Relaxed structures: Al0.3125Ga0.6875As/In0.1875Ga0.8125As0.3125P0.6875 on GaAs(001)

Each layer is strained to the substrate's lattice, and an alloy is one quasirandom cell.

A superlattice of the two layers (Al9As30Ga35In4P18), relaxed in r2SCAN:
96
Lattice="7.9917 0 0 0 7.9917 0 0 0 33.5462" pbc="T T T"
Al 0.002 4.012 0.638
Al 0.003 7.98 0.647
Ga 3.993 4.051 0.715
Al 3.992 7.938 0.686
As 1.978 4.012 2.097
As 6.014 4.006 2.09
As 1.988 7.977 2.087
As 6.003 7.983 2.079
Ga 1.998 1.998 3.5
Al 5.995 1.996 3.494
Ga 1.988 5.996 3.527
Ga 6.005 5.995 3.515
As 3.999 1.998 4.918
As 7.989 1.998 4.92
As 4 5.994 4.927
As 7.989 5.996 4.946
Ga 0.002 0.005 6.35
Ga 3.996 0.001 6.344
Ga 0.002 3.993 6.35
Ga 3.996 3.996 6.345
As 1.999 0.004 7.766
As 5.995 0.002 7.766
As 1.999 3.993 7.769
As 5.995 3.994 7.769
Al 1.996 1.997 9.188
Ga 5.996 1.997 9.189
Ga 1.997 5.995 9.183
Ga 5.997 5.995 9.186
As 0.004 1.996 10.617
As 3.994 1.985 10.601
As 0.003 5.995 10.617
As 3.996 6.006 10.603
Al 0 0 12.041
Al 4.001 0.002 12.041
Ga 3.998 3.995 11.996
Al 7.99 3.996 12.034
As 2.021 3.99 13.431
As 5.973 3.988 13.433
As 2.002 0.004 13.46
As 5.995 0.003 13.466
Ga 2.022 2.01 14.882
Al 5.976 2.01 14.878
Ga 2.029 5.98 14.86
Ga 5.97 5.976 14.864
As 0.006 5.902 16.219
As 4.001 1.982 16.338
As -0.001 2.089 16.252
As 3.997 6.007 16.324
Ga 0.007 4.013 17.745
Ga 3.993 4.001 17.73
In 0.001 7.973 17.756
Ga 3.996 7.984 17.795
P 2.016 4.009 19.071
P 5.981 4.016 19.054
P 2.083 7.975 19.192
P 5.911 7.97 19.195
Ga 1.997 2.031 20.419
Ga 6.001 2.042 20.393
Ga 5.962 5.945 20.483
Ga 2.031 5.956 20.476
P 7.982 2.095 21.69
As 4.015 2.016 21.821
P 0.006 5.888 21.753
P 3.991 5.967 21.864
In 7.968 0.022 23.135
Ga 0.023 3.962 23.151
Ga 3.966 4.015 23.223
Ga 4.018 7.962 23.196
P 1.989 3.901 24.514
As 2.075 0.1 24.634
As 5.994 3.991 24.601
As 5.92 7.988 24.728
Ga 2.028 2.086 26.045
In 1.98 5.917 26.023
Ga 5.963 2.041 26.092
Ga 6.002 5.946 26.077
P 0.008 2.108 27.348
P 7.901 5.888 27.442
P 3.987 2.034 27.466
As 4.07 5.975 27.558
In 7.983 0.022 28.794
Ga 7.969 3.98 28.816
Ga 4.001 0.072 28.865
Ga 4.007 3.936 28.9
P 2.072 0.01 30.235
P 1.972 3.99 30.167
P 6.011 3.968 30.202
P 5.916 0.026 30.255
Ga 1.96 2.016 31.518
Ga 2.011 5.979 31.52
Ga 5.979 5.981 31.525
Ga 6.03 2.011 31.554
P 0.002 5.999 32.844
P 0.008 1.997 32.889
As 3.986 2.016 32.909
P 3.993 5.976 32.873
